Relaxed structures: R-3 CaSnF6(01-12) on P63/mmc K3Bi(0001)

2 cells of CaSnF6(01-12) on 2 of K3Bi(0001), with [01-1-1] along [11-20]; the film is strained by +4.1% and +2.5% in the plane and +0.2% along its normal. The learned potential PET-MAD placed the film on the substrate, for up to three pairs of terminations. DFT then relaxed up to 6 Å on each side of the interface, with the rest of the substrate held and the rest of the film rigid, and the same atoms of each slab alone.

The interface (10 Bi, 10 Ca, 60 F, 30 K and 10 Sn atoms), relaxed in r2SCAN+rVV10:
120
Lattice="6.1286 0 0 0 10.615 0 0 0 60.48" pbc="T T F"
K 0.005 3.541 7.049
K 3.07 8.849 7.049
Bi 3.071 1.774 8.816
Bi 0.007 7.082 8.816
K 0.007 0.003 8.889
K 3.071 5.31 8.889
K 6.125 3.537 10.696
K 3.061 8.845 10.696
K 3.064 1.769 12.5
K 0 7.077 12.5
K 0 0 14.315
Bi 0 3.538 14.315
K 3.064 5.308 14.315
Bi 3.064 8.846 14.315
K 3.064 1.769 16.13
K 0 7.077 16.13
K 0 3.538 17.929
K 3.064 8.846 17.929
K 0 0 19.743
Bi 3.064 1.769 19.743
K 3.064 5.308 19.743
Bi 0 7.077 19.743
K 0 3.538 21.558
K 3.064 8.846 21.558
K 3.064 1.769 23.357
K 0 7.077 23.357
K 0 0 25.172
Bi 0 3.538 25.172
K 3.064 5.308 25.172
Bi 3.064 8.846 25.172
K 3.064 1.769 26.987
K 0 7.077 26.987
K 0.007 3.545 29.092
K 3.064 8.847 29.114
Bi 0.057 7.064 30.426
Bi 3.03 1.835 30.616
K 6.032 10.538 31.228
K 3.168 5.355 31.281
K 0.852 2.537 33.542
K 0.639 7.743 33.8
F 0.524 10.442 34.045
F 0.651 5.051 34.219
F 2.07 1.255 35.82
F 5.44 1.424 35.925
F 5.383 6.698 35.949
F 2.018 6.572 35.976
F 1.997 9.127 35.991
F 5.21 9.268 36.035
Sn 0.604 10.546 36.027
F 5.15 3.989 36.187
Sn 0.57 5.223 36.178
F 1.929 3.785 36.291
Ca 3.675 2.485 36.944
Ca 3.672 7.872 36.964
F 3.621 0.42 38.003
F 3.62 5.777 38.007
F 0.62 10.442 38.001
F 0.528 5.259 38.143
F 5.207 2.385 38.982
F 2.511 2.682 39.043
F 5.178 7.737 38.98
F 2.501 8.003 39.041
Sn 3.743 1.157 39.897
Ca 0.676 3.813 39.897
Sn 3.743 6.464 39.897
Ca 0.676 9.12 39.897
F 4.846 4.904 40.431
F 4.846 10.212 40.431
F 2.072 0.239 40.458
F 2.072 5.547 40.458
F 4.05 1.918 41.698
F 4.05 7.225 41.698
F 1.072 3.049 41.968
F 1.072 8.357 41.968
F 0.273 0.064 43.237
F 3.047 4.729 43.209
F 0.273 5.372 43.237
F 3.047 10.037 43.209
Ca 4.437 1.159 43.77
Sn 1.375 3.811 43.77
Ca 4.437 6.467 43.77
Sn 1.375 9.118 43.77
F 2.478 2.251 44.303
F 5.833 2.893 44.33
F 2.478 7.558 44.303
F 5.833 8.2 44.33
F 1.682 4.571 45.57
F 1.682 9.879 45.57
F 4.833 0.395 45.84
F 4.833 5.703 45.84
F 0.679 2.075 47.081
F 4.033 2.718 47.109
F 0.679 7.383 47.081
F 4.033 8.026 47.109
Sn 5.136 1.157 47.642
Ca 2.069 3.813 47.642
Sn 5.136 6.464 47.642
Ca 2.069 9.12 47.642
F 3.474 0.226 48.191
F 0.136 4.925 48.162
F 3.474 5.533 48.191
F 0.136 10.233 48.162
F 5.369 1.907 49.453
F 5.369 7.214 49.453
F 2.356 3.074 49.764
F 2.356 8.382 49.764
F 4.182 4.726 51.038
F 4.182 10.034 51.038
F 1.276 5.197 51.065
F 1.276 10.504 51.065
Ca 5.576 1.102 51.485
Ca 5.576 6.409 51.485
Sn 2.535 3.747 51.625
Sn 2.535 9.055 51.625
F 3.733 2.218 52.057
F 0.92 2.672 52.106
F 3.733 7.525 52.057
F 0.92 7.979 52.106
F 2.701 4.555 53.354
F 2.701 9.862 53.354

The strained slab of R-3 CaSnF6(01-12) alone (10 Ca, 60 F and 10 Sn atoms), relaxed in r2SCAN+rVV10:
80
Lattice="6.1286 0 0 0 10.615 0 0 0 33.6" pbc="T T F"
F 0.125 3.214 7.21
F 0.125 8.522 7.21
F 5.216 0.202 8.543
F 1.896 5.046 8.489
F 5.216 5.509 8.543
F 1.896 10.353 8.489
Sn 0.278 3.974 8.954
Sn 0.278 9.281 8.954
Ca 3.361 1.311 9.084
Ca 3.361 6.619 9.084
F 1.527 2.517 9.503
F 4.762 2.991 9.523
F 1.527 7.824 9.503
F 4.762 8.299 9.523
F 0.456 4.632 10.817
F 0.456 9.939 10.817
F 3.567 0.499 11.119
F 3.567 5.806 11.119
F 5.454 2.172 12.387
F 2.67 2.778 12.419
F 5.454 7.479 12.387
F 2.67 8.085 12.419
Sn 3.796 1.238 12.93
Ca 0.729 3.894 12.93
Sn 3.796 6.545 12.93
Ca 0.729 9.201 12.93
F 2.125 0.32 13.491
F 4.899 4.985 13.463
F 2.125 5.628 13.491
F 4.899 10.293 13.463
F 4.103 1.999 14.731
F 4.103 7.306 14.731
F 1.125 3.13 15.001
F 1.125 8.438 15.001
F 3.1 4.81 16.242
F 3.1 10.118 16.242
F 0.326 0.145 16.27
F 0.326 5.453 16.27
Ca 4.49 1.24 16.802
Sn 1.428 3.892 16.802
Ca 4.49 6.548 16.802
Sn 1.428 9.199 16.802
F 2.531 2.332 17.336
F 2.531 7.639 17.336
F 5.886 2.974 17.363
F 5.886 8.282 17.363
F 1.735 4.652 18.603
F 1.735 9.96 18.603
F 4.886 0.476 18.873
F 4.886 5.784 18.873
F 0.732 2.157 20.114
F 4.086 2.799 20.142
F 0.732 7.464 20.114
F 4.086 8.107 20.142
Sn 5.189 1.238 20.675
Ca 2.122 3.894 20.675
Sn 5.189 6.545 20.675
Ca 2.122 9.201 20.675
F 3.527 0.307 21.224
F 0.189 5.006 21.195
F 3.527 5.614 21.224
F 0.189 10.314 21.195
F 5.422 1.988 22.486
F 5.422 7.295 22.486
F 2.409 3.156 22.797
F 2.409 8.463 22.797
F 4.235 4.807 24.071
F 1.329 5.278 24.098
F 4.235 10.115 24.071
F 1.329 10.585 24.098
Ca 5.629 1.183 24.518
Ca 5.629 6.49 24.518
Sn 2.588 3.828 24.658
Sn 2.588 9.136 24.658
F 3.786 2.299 25.09
F 0.973 2.753 25.138
F 3.786 7.606 25.09
F 0.973 8.061 25.138
F 2.754 4.636 26.386
F 2.754 9.943 26.386
